Relaxed structures from a DFT study of one V atom on free-standing pristine monolayer h-BN

They can include metastable forms and reference structures, such as a clean host or a free molecule. Learned potentials proposed many of the starting structures, and made any amorphous part.

A slab (B36N36V, net moment 3 μB), relaxed in r2SCAN+rVV10:
73
Lattice="14.9964 0 0 -7.4982 12.9873 0 0 0 14" pbc="T T F"
N 3.749 0.742 5.846
N 6.248 0.742 5.841
N 8.746 0.742 5.841
N 11.245 0.742 5.847
B 2.501 1.466 5.846
B 4.998 1.464 5.843
B 7.497 1.463 5.841
B 9.995 1.464 5.843
B 12.493 1.466 5.847
N -0.001 2.908 5.837
N 2.499 2.908 5.838
N 4.998 2.906 5.841
N 7.497 2.906 5.841
N 9.996 2.906 5.841
N 12.495 2.908 5.838
B -1.252 3.629 5.837
B 1.249 3.629 5.837
B 3.749 3.628 5.839
B 6.248 3.627 5.841
B 8.746 3.627 5.841
B 11.245 3.628 5.839
N -1.251 5.071 5.833
N 1.249 5.071 5.833
N 3.748 5.071 5.836
N 6.247 5.07 5.84
N 8.747 5.07 5.84
N 11.246 5.071 5.836
B -2.501 5.792 5.834
B -0.001 5.793 5.833
B 2.498 5.792 5.834
B 4.997 5.791 5.838
B 7.497 5.791 5.842
B 9.997 5.791 5.838
N -2.5 7.235 5.833
N -0.001 7.235 5.831
N 2.498 7.235 5.833
N 4.996 7.234 5.838
N 7.497 7.234 5.845
N 9.998 7.234 5.838
B -3.749 7.955 5.836
B -1.251 7.957 5.833
B 1.248 7.957 5.833
B 3.747 7.955 5.836
B 6.246 7.952 5.845
B 8.748 7.952 5.845
N -3.749 9.399 5.837
N -1.251 9.399 5.833
N 1.248 9.399 5.833
N 3.746 9.399 5.837
B -4.996 10.119 5.849
B -2.499 10.121 5.836
B -0.001 10.121 5.834
B 2.497 10.121 5.836
B 4.993 10.119 5.85
N -2.499 11.564 5.838
N -0.001 11.564 5.836
N 2.496 11.564 5.838
B -3.746 12.287 5.846
B -1.25 12.286 5.838
B 1.247 12.286 5.839
B 3.743 12.287 5.846
N 1.25 0.747 5.854
N 13.744 0.747 5.854
B -0.001 1.468 5.851
N 6.244 9.396 5.853
N 8.75 9.396 5.852
B 7.497 10.105 5.894
N -4.995 11.563 5.853
N 4.992 11.563 5.853
N 7.497 11.564 5.914
B -6.236 12.294 5.895
B 6.233 12.294 5.895
V 7.495 11.566 8.169

A slab (B36N36V, net moment 3 μB), relaxed in r2SCAN+rVV10:
73
Lattice="14.9964 0 0 -7.4982 12.9873 0 0 0 14" pbc="T T F"
N 1.252 0.698 5.849
N 3.749 0.701 5.834
N 6.248 0.702 5.83
N 8.746 0.702 5.83
N 11.245 0.701 5.833
N 13.742 0.698 5.849
B 2.502 1.421 5.848
B 4.999 1.423 5.834
B 7.497 1.423 5.832
B 9.995 1.423 5.834
B 12.492 1.421 5.847
N 5 2.866 5.837
N 7.497 2.866 5.834
N 9.995 2.866 5.837
B 3.752 3.589 5.846
B 6.248 3.588 5.837
B 8.746 3.588 5.837
B 11.242 3.589 5.845
N 3.749 5.032 5.847
N 6.248 5.031 5.839
N 8.746 5.031 5.839
N 11.245 5.032 5.846
B -2.503 5.756 5.846
B 2.501 5.756 5.847
B 4.999 5.753 5.842
B 7.497 5.753 5.839
B 9.996 5.753 5.842
N -2.501 7.197 5.838
N -0.001 7.197 5.838
N 2.499 7.197 5.838
N 4.998 7.196 5.838
N 7.497 7.196 5.838
N 9.996 7.196 5.838
B -3.751 7.918 5.837
B -1.252 7.918 5.837
B 1.249 7.918 5.837
B 3.749 7.918 5.837
B 6.248 7.917 5.837
B 8.747 7.917 5.837
N -3.75 9.36 5.832
N -1.251 9.361 5.831
N 1.249 9.361 5.831
N 3.748 9.36 5.832
N 6.247 9.36 5.835
N 8.747 9.36 5.835
B -5 10.08 5.833
B -2.501 10.082 5.831
B -0.001 10.082 5.831
B 2.498 10.082 5.831
B 4.997 10.08 5.833
B 7.497 10.08 5.837
N -4.999 11.523 5.833
N -2.5 11.524 5.829
N -0.001 11.525 5.829
N 2.498 11.524 5.829
N 4.997 11.523 5.832
N 7.497 11.524 5.84
B -6.248 12.242 5.841
B -3.749 12.245 5.832
B -1.251 12.246 5.83
B 1.248 12.246 5.829
B 3.747 12.245 5.832
B 6.246 12.242 5.84
B -0.001 1.407 5.892
N -0.001 2.866 5.914
N 2.503 2.865 5.853
N 12.491 2.865 5.852
B -1.265 3.596 5.895
B 1.263 3.596 5.895
N -1.252 5.036 5.854
N 1.25 5.036 5.855
B -0.001 5.757 5.851
V -0.011 2.863 8.171

A slab (B36N36V, net moment 3 μB), relaxed in r2SCAN+rVV10:
73
Lattice="14.9964 0 0 -7.4982 12.9873 0 0 0 14" pbc="T T F"
N 6.241 0.727 5.837
N 8.738 0.727 5.834
N 11.236 0.727 5.837
B 4.993 1.449 5.844
B 7.489 1.449 5.837
B 9.987 1.449 5.837
B 12.483 1.449 5.844
N 4.99 2.892 5.844
N 7.489 2.891 5.839
N 9.987 2.891 5.839
N 12.486 2.892 5.844
B -1.262 3.616 5.845
B 1.24 3.617 5.848
B 3.742 3.616 5.845
B 6.24 3.613 5.841
B 8.738 3.613 5.839
B 11.237 3.613 5.841
N -1.26 5.058 5.837
N 1.24 5.058 5.836
N 3.74 5.058 5.837
N 6.239 5.056 5.839
N 8.738 5.056 5.839
N 11.237 5.056 5.839
B -2.51 5.778 5.837
B -0.011 5.779 5.835
B 2.49 5.779 5.835
B 4.99 5.778 5.837
B 7.489 5.777 5.839
B 9.987 5.777 5.839
N -2.509 7.22 5.834
N -0.01 7.221 5.832
N 2.49 7.221 5.832
N 4.989 7.22 5.834
N 7.488 7.22 5.839
N 9.988 7.22 5.839
B -3.759 7.941 5.837
B -1.26 7.942 5.833
B 1.24 7.942 5.832
B 3.739 7.942 5.833
B 6.238 7.941 5.837
B 8.738 7.941 5.841
N -3.758 9.383 5.836
N -1.259 9.385 5.832
N 1.24 9.385 5.83
N 3.739 9.385 5.832
N 6.238 9.383 5.836
N 8.738 9.384 5.844
B -5.007 10.102 5.844
B -2.508 10.105 5.835
B -0.01 10.106 5.832
B 2.489 10.106 5.831
B 4.988 10.105 5.835
B 7.487 10.102 5.844
N -2.508 11.548 5.836
N -0.009 11.549 5.832
N 2.489 11.549 5.832
N 4.987 11.548 5.835
B -3.755 12.268 5.848
B -1.258 12.271 5.835
B 1.24 12.271 5.833
B 3.738 12.271 5.835
B 6.235 12.269 5.848
N 1.24 0.727 5.912
N 3.744 0.725 5.851
N 13.732 0.725 5.851
B -0.024 1.456 5.893
B 2.504 1.456 5.892
N -0.011 2.896 5.852
N 2.491 2.896 5.851
N -5.005 11.546 5.851
N 7.485 11.546 5.851
B -6.258 12.255 5.893
V 1.24 0.72 8.17
